Relaxed structures from a DFT study of atomic N adsorbed on Si-terminated tetragonal MoSi2(112) precovered with 9.7 N per nm²

They can include metastable forms and reference structures, such as a clean host or a free molecule. Learned potentials proposed many of the starting structures, and made any amorphous part.

A slab (Mo24N13Si60), relaxed in rev-vdW-DF2 with the first 48 atoms held:
97
Lattice="12.8556 0 0 -3.222 9.6417 0 0 0 22.5" pbc="T T F"
Si 3.178 3.18 6
Si 9.606 3.18 6
Si -0.039 6.394 6
Si 6.389 6.394 6
Si 3.172 9.608 6
Si 9.6 9.608 6
Si 5.609 2.397 6.673
Si 12.036 2.397 6.673
Si 2.392 5.611 6.673
Si 8.82 5.611 6.673
Si -0.825 8.825 6.673
Si 5.603 8.825 6.673
Mo 1.581 1.583 7.321
Mo 8.009 1.583 7.321
Mo 4.793 4.797 7.321
Mo 11.22 4.797 7.321
Mo 1.576 8.011 7.321
Mo 8.004 8.011 7.321
Si 3.982 0.769 7.968
Si 10.41 0.769 7.968
Si 0.765 3.983 7.968
Si 7.193 3.983 7.968
Si 3.977 7.197 7.968
Si 10.404 7.197 7.968
Si 3.196 3.199 8.641
Si 9.624 3.199 8.641
Si -0.02 6.413 8.641
Si 6.407 6.413 8.641
Si 3.191 9.627 8.641
Si 9.619 9.627 8.641
Mo 5.597 2.385 9.289
Mo 12.024 2.385 9.289
Mo 2.38 5.599 9.289
Mo 8.808 5.599 9.289
Mo -0.836 8.813 9.289
Mo 5.591 8.813 9.289
Si 1.57 1.571 9.937
Si 7.997 1.571 9.937
Si 4.781 4.785 9.937
Si 11.209 4.785 9.937
Si 1.564 7.999 9.937
Si 7.992 7.999 9.937
Si 4 0.787 10.609
Si 10.428 0.787 10.609
Si 0.784 4.001 10.609
Si 7.212 4.001 10.609
Si 3.995 7.215 10.609
Si 10.423 7.215 10.609
Mo 3.199 3.17 11.21
Mo 9.608 9.628 11.207
Mo 9.652 3.219 11.335
Mo -0.03 6.4 11.305
Mo 6.396 6.426 11.304
Mo 3.183 9.631 11.252
Si -0.918 8.834 11.844
Si 2.443 5.558 11.91
Si 5.575 8.881 11.92
Si -0.782 2.374 11.965
Si 8.803 5.583 11.968
Si 5.534 2.35 12.078
Si 1.669 7.979 12.377
Si 8.026 8.093 12.438
Si 1.657 1.661 12.511
Si 8.065 1.685 12.492
Si 4.833 4.856 12.575
Si -1.555 4.814 12.715
Mo 3.941 0.566 13.176
Mo 10.459 0.744 13.205
Mo 0.927 4.022 13.224
Mo 10.436 7.221 13.169
Mo 3.95 7.263 13.16
Mo 7.16 4.003 13.258
Si 6.284 6.607 13.922
Si 0.009 6.959 13.888
Si 2.841 9.306 14.073
Si 9.86 3.364 14.341
N -0.649 8.489 14.381
N 10.362 5.086 14.533
Si 2.577 5.68 14.547
Si 8.937 9.188 14.612
Si 5.5 9.359 14.622
Si -0.204 2.36 14.672
N 2.801 3.987 14.676
N 7.355 5.603 14.739
N 0.85 5.769 14.736
Si 3.992 2.812 14.841
Si 8.958 6.065 14.833
Si 2.113 0.391 14.931
N 10.98 2.223 14.89
N 5.401 7.688 14.884
N 5.648 3.153 15.043
N 8.345 3.205 15.038
N 9.44 7.654 15.143
N 7.194 0.509 15.174
N 0.462 0.759 15.197
Si 7.026 2.216 15.151
N 3.471 1.287 15.326

A slab (Mo24N13Si60), relaxed in rev-vdW-DF2 with the first 48 atoms held:
97
Lattice="12.8556 0 0 -3.222 9.6417 0 0 0 22.5" pbc="T T F"
Si 3.178 3.18 6
Si 9.606 3.18 6
Si -0.039 6.394 6
Si 6.389 6.394 6
Si 3.172 9.608 6
Si 9.6 9.608 6
Si 5.609 2.397 6.673
Si 12.036 2.397 6.673
Si 2.392 5.611 6.673
Si 8.82 5.611 6.673
Si -0.825 8.825 6.673
Si 5.603 8.825 6.673
Mo 1.581 1.583 7.321
Mo 8.009 1.583 7.321
Mo 4.793 4.797 7.321
Mo 11.22 4.797 7.321
Mo 1.576 8.011 7.321
Mo 8.004 8.011 7.321
Si 3.982 0.769 7.968
Si 10.41 0.769 7.968
Si 0.765 3.983 7.968
Si 7.193 3.983 7.968
Si 3.977 7.197 7.968
Si 10.404 7.197 7.968
Si 3.196 3.199 8.641
Si 9.624 3.199 8.641
Si -0.02 6.413 8.641
Si 6.407 6.413 8.641
Si 3.191 9.627 8.641
Si 9.619 9.627 8.641
Mo 5.597 2.385 9.289
Mo 12.024 2.385 9.289
Mo 2.38 5.599 9.289
Mo 8.808 5.599 9.289
Mo -0.836 8.813 9.289
Mo 5.591 8.813 9.289
Si 1.57 1.571 9.937
Si 7.997 1.571 9.937
Si 4.781 4.785 9.937
Si 11.209 4.785 9.937
Si 1.564 7.999 9.937
Si 7.992 7.999 9.937
Si 4 0.787 10.609
Si 10.428 0.787 10.609
Si 0.784 4.001 10.609
Si 7.212 4.001 10.609
Si 3.995 7.215 10.609
Si 10.423 7.215 10.609
Mo 3.185 3.2 11.208
Mo 6.41 6.383 11.21
Mo 9.616 3.203 11.252
Mo 0.008 6.433 11.337
Mo 3.181 9.614 11.304
Mo 9.607 9.639 11.304
Si 5.515 2.406 11.844
Si 12.008 2.453 11.92
Si 5.655 8.772 11.91
Si 2.43 5.589 11.963
Si -0.841 8.797 11.969
Si 8.745 5.565 12.078
Si 8.101 1.551 12.377
Si 1.604 1.664 12.438
Si -1.581 4.898 12.491
Si 4.867 4.875 12.512
Si 8.043 8.07 12.576
Si 1.658 8.028 12.713
Mo 4.014 0.793 13.169
Mo 10.383 0.836 13.16
Mo 7.152 3.781 13.176
Mo 0.814 3.956 13.205
Mo 4.139 7.238 13.225
Mo 10.372 7.217 13.258
Si 12.718 0.177 13.923
Si 6.445 0.53 13.887
Si 9.274 2.879 14.073
Si 0.216 6.58 14.335
N 5.782 2.059 14.381
N 0.719 8.301 14.534
Si 5.791 8.894 14.547
Si 2.514 2.759 14.611
Si -0.923 2.928 14.62
Si 3.011 5.576 14.674
N 6.016 7.201 14.676
N -2.288 8.816 14.74
N 4.064 8.983 14.737
Si 7.204 6.024 14.842
Si -0.686 9.279 14.832
N 11.835 1.258 14.885
Si 5.324 3.604 14.93
N 1.338 5.437 14.88
N -1.297 6.416 15.035
N 8.86 6.364 15.045
N 3.018 1.226 15.144
N 10.406 3.721 15.175
N 3.673 3.973 15.196
Si 10.239 5.429 15.151
N 6.681 4.5 15.326

A slab (Mo24N13Si60), relaxed in rev-vdW-DF2 with the first 48 atoms held:
97
Lattice="12.8556 0 0 -3.222 9.6417 0 0 0 22.5" pbc="T T F"
Si 3.178 3.18 6
Si 9.606 3.18 6
Si -0.039 6.394 6
Si 6.389 6.394 6
Si 3.172 9.608 6
Si 9.6 9.608 6
Si 5.609 2.397 6.673
Si 12.036 2.397 6.673
Si 2.392 5.611 6.673
Si 8.82 5.611 6.673
Si -0.825 8.825 6.673
Si 5.603 8.825 6.673
Mo 1.581 1.583 7.321
Mo 8.009 1.583 7.321
Mo 4.793 4.797 7.321
Mo 11.22 4.797 7.321
Mo 1.576 8.011 7.321
Mo 8.004 8.011 7.321
Si 3.982 0.769 7.968
Si 10.41 0.769 7.968
Si 0.765 3.983 7.968
Si 7.193 3.983 7.968
Si 3.977 7.197 7.968
Si 10.404 7.197 7.968
Si 3.196 3.199 8.641
Si 9.624 3.199 8.641
Si -0.02 6.413 8.641
Si 6.407 6.413 8.641
Si 3.191 9.627 8.641
Si 9.619 9.627 8.641
Mo 5.597 2.385 9.289
Mo 12.024 2.385 9.289
Mo 2.38 5.599 9.289
Mo 8.808 5.599 9.289
Mo -0.836 8.813 9.289
Mo 5.591 8.813 9.289
Si 1.57 1.571 9.937
Si 7.997 1.571 9.937
Si 4.781 4.785 9.937
Si 11.209 4.785 9.937
Si 1.564 7.999 9.937
Si 7.992 7.999 9.937
Si 4 0.787 10.609
Si 10.428 0.787 10.609
Si 0.784 4.001 10.609
Si 7.212 4.001 10.609
Si 3.995 7.215 10.609
Si 10.423 7.215 10.609
Mo 3.199 3.17 11.21
Mo 9.608 9.628 11.207
Mo 9.652 3.219 11.334
Mo -0.03 6.4 11.305
Mo 6.396 6.426 11.304
Mo 3.183 9.63 11.252
Si -0.918 8.834 11.844
Si 2.443 5.558 11.91
Si 5.575 8.881 11.92
Si -0.782 2.374 11.966
Si 8.803 5.582 11.969
Si 5.534 2.35 12.078
Si 1.669 7.978 12.376
Si 8.026 8.094 12.437
Si 1.657 1.661 12.51
Si 8.064 1.686 12.492
Si 4.833 4.856 12.575
Si -1.555 4.813 12.715
Mo 3.941 0.566 13.176
Mo 10.459 0.744 13.205
Mo 0.926 4.022 13.223
Mo 10.436 7.221 13.169
Mo 3.95 7.263 13.16
Mo 7.16 4.004 13.258
Si 6.284 6.607 13.923
Si 0.01 6.959 13.888
Si 2.841 9.306 14.074
Si 9.86 3.364 14.344
N -0.65 8.489 14.379
N 10.362 5.086 14.533
Si 2.577 5.679 14.546
Si 8.936 9.188 14.611
Si 5.501 9.36 14.622
Si -0.205 2.359 14.669
N 2.8 3.986 14.676
N 7.354 5.604 14.739
N 0.85 5.769 14.736
Si 3.991 2.812 14.842
Si 8.958 6.065 14.831
Si 2.112 0.391 14.93
N 10.98 2.224 14.893
N 5.401 7.689 14.883
N 5.646 3.153 15.045
N 8.343 3.205 15.038
N 9.441 7.654 15.143
N 7.194 0.508 15.175
N 0.461 0.759 15.196
Si 7.025 2.216 15.15
N 3.47 1.287 15.326

A slab (Mo24N13Si60), relaxed in rev-vdW-DF2 with the first 48 atoms held:
97
Lattice="12.8556 0 0 -3.222 9.6417 0 0 0 22.5" pbc="T T F"
Si 3.178 3.18 6
Si 9.606 3.18 6
Si -0.039 6.394 6
Si 6.389 6.394 6
Si 3.172 9.608 6
Si 9.6 9.608 6
Si 5.609 2.397 6.673
Si 12.036 2.397 6.673
Si 2.392 5.611 6.673
Si 8.82 5.611 6.673
Si -0.825 8.825 6.673
Si 5.603 8.825 6.673
Mo 1.581 1.583 7.321
Mo 8.009 1.583 7.321
Mo 4.793 4.797 7.321
Mo 11.22 4.797 7.321
Mo 1.576 8.011 7.321
Mo 8.004 8.011 7.321
Si 3.982 0.769 7.968
Si 10.41 0.769 7.968
Si 0.765 3.983 7.968
Si 7.193 3.983 7.968
Si 3.977 7.197 7.968
Si 10.404 7.197 7.968
Si 3.196 3.199 8.641
Si 9.624 3.199 8.641
Si -0.02 6.413 8.641
Si 6.407 6.413 8.641
Si 3.191 9.627 8.641
Si 9.619 9.627 8.641
Mo 5.597 2.385 9.289
Mo 12.024 2.385 9.289
Mo 2.38 5.599 9.289
Mo 8.808 5.599 9.289
Mo -0.836 8.813 9.289
Mo 5.591 8.813 9.289
Si 1.57 1.571 9.937
Si 7.997 1.571 9.937
Si 4.781 4.785 9.937
Si 11.209 4.785 9.937
Si 1.564 7.999 9.937
Si 7.992 7.999 9.937
Si 4 0.787 10.609
Si 10.428 0.787 10.609
Si 0.784 4.001 10.609
Si 7.212 4.001 10.609
Si 3.995 7.215 10.609
Si 10.423 7.215 10.609
Mo 3.204 3.175 11.215
Mo 9.619 3.204 11.23
Mo 6.401 6.417 11.243
Mo 3.178 9.63 11.244
Mo -0.007 6.399 11.298
Mo 9.595 9.637 11.274
Si -0.83 8.867 11.772
Si 2.448 5.545 11.931
Si 5.567 8.845 11.922
Si 12.008 2.414 12.021
Si 8.83 5.544 11.99
Si 5.548 2.386 12.091
Si 1.657 7.95 12.398
Si 8.026 7.961 12.422
Si 1.646 1.662 12.515
Si 8.043 1.753 12.491
Si 4.907 4.905 12.587
Si 11.236 4.736 12.903
Mo -2.326 7.31 13.038
Mo 3.951 0.585 13.14
Mo 10.328 0.757 13.229
Mo 3.954 7.275 13.207
Mo 0.904 3.974 13.254
Mo 7.176 4.043 13.344
Si -0.139 6.799 13.926
Si 9.362 9.116 14.109
Si 2.733 9.253 14.113
N 7.716 8.542 14.245
N -0.582 8.47 14.296
N 10.387 4.422 14.483
Si 2.555 5.642 14.535
Si 5.183 9.312 14.544
Si 9.376 5.827 14.551
Si 9.781 2.837 14.709
N 2.717 3.945 14.702
Si 6.806 7.104 14.668
Si -0.271 2.188 14.778
Si 3.936 2.813 14.833
N 0.831 5.708 14.754
Si 2.196 0.343 14.928
N 7.69 5.714 14.914
N 5.563 3.232 15.06
N 5.285 7.657 15.068
N 0.528 0.609 15.19
N 10.986 1.784 15.229
N 8.222 3.077 15.239
N 6.97 0.487 15.271
N 3.521 1.262 15.347
Si 6.844 2.189 15.271

A slab (Mo24N12Si60), relaxed in rev-vdW-DF2 with the first 48 atoms held:
96
Lattice="12.8556 0 0 -3.222 9.6417 0 0 0 22.5" pbc="T T F"
Si 3.178 3.18 6
Si 9.606 3.18 6
Si -0.039 6.394 6
Si 6.389 6.394 6
Si 3.172 9.608 6
Si 9.6 9.608 6
Si 5.609 2.397 6.673
Si 12.036 2.397 6.673
Si 2.392 5.611 6.673
Si 8.82 5.611 6.673
Si -0.825 8.825 6.673
Si 5.603 8.825 6.673
Mo 1.581 1.583 7.321
Mo 8.009 1.583 7.321
Mo 4.793 4.797 7.321
Mo 11.22 4.797 7.321
Mo 1.576 8.011 7.321
Mo 8.004 8.011 7.321
Si 3.982 0.769 7.968
Si 10.41 0.769 7.968
Si 0.765 3.983 7.968
Si 7.193 3.983 7.968
Si 3.977 7.197 7.968
Si 10.404 7.197 7.968
Si 3.196 3.199 8.641
Si 9.624 3.199 8.641
Si -0.02 6.413 8.641
Si 6.407 6.413 8.641
Si 3.191 9.627 8.641
Si 9.619 9.627 8.641
Mo 5.597 2.385 9.289
Mo 12.024 2.385 9.289
Mo 2.38 5.599 9.289
Mo 8.808 5.599 9.289
Mo -0.836 8.813 9.289
Mo 5.591 8.813 9.289
Si 1.57 1.571 9.937
Si 7.997 1.571 9.937
Si 4.781 4.785 9.937
Si 11.209 4.785 9.937
Si 1.564 7.999 9.937
Si 7.992 7.999 9.937
Si 4 0.787 10.609
Si 10.428 0.787 10.609
Si 0.784 4.001 10.609
Si 7.212 4.001 10.609
Si 3.995 7.215 10.609
Si 10.423 7.215 10.609
Mo 3.185 3.2 11.21
Mo 6.403 6.385 11.21
Mo 9.62 3.201 11.261
Mo 3.183 9.617 11.309
Mo 9.607 9.633 11.266
Mo -0.002 6.425 11.352
Si 5.512 2.41 11.841
Si 12.041 2.412 11.867
Si 5.64 8.778 11.912
Si 2.414 5.578 11.978
Si -0.854 8.797 11.99
Si 8.742 5.555 12.085
Si 8.093 1.568 12.376
Si 1.607 1.655 12.432
Si -1.607 4.904 12.498
Si 4.856 4.884 12.515
Si 8.006 8.038 12.518
Si 1.649 8.034 12.714
Mo 4.014 0.795 13.176
Mo 10.432 0.862 13.176
Mo 7.141 3.779 13.176
Mo 0.803 3.927 13.22
Mo 4.129 7.254 13.235
Mo 10.338 7.252 13.276
Si 12.568 0.041 13.854
Si 6.437 0.553 13.898
Si 9.228 2.859 14.124
Si 0.202 6.598 14.347
N 5.777 2.091 14.376
Si 11.716 2.877 14.354
Si 5.808 8.937 14.546
Si 2.518 2.768 14.615
N 0.688 8.316 14.564
Si 2.982 5.594 14.688
N 6.029 7.244 14.661
N 4.083 9.024 14.745
Si 7.196 6.051 14.837
N -2.358 8.93 14.812
Si -0.721 9.312 14.809
Si 5.314 3.636 14.931
N 1.304 5.426 14.882
N 8.849 6.408 15.048
N -1.325 6.461 15.034
N 3.035 1.242 15.147
N 10.348 3.749 15.206
N 3.661 3.994 15.201
Si 10.219 5.462 15.182
N 6.672 4.531 15.33
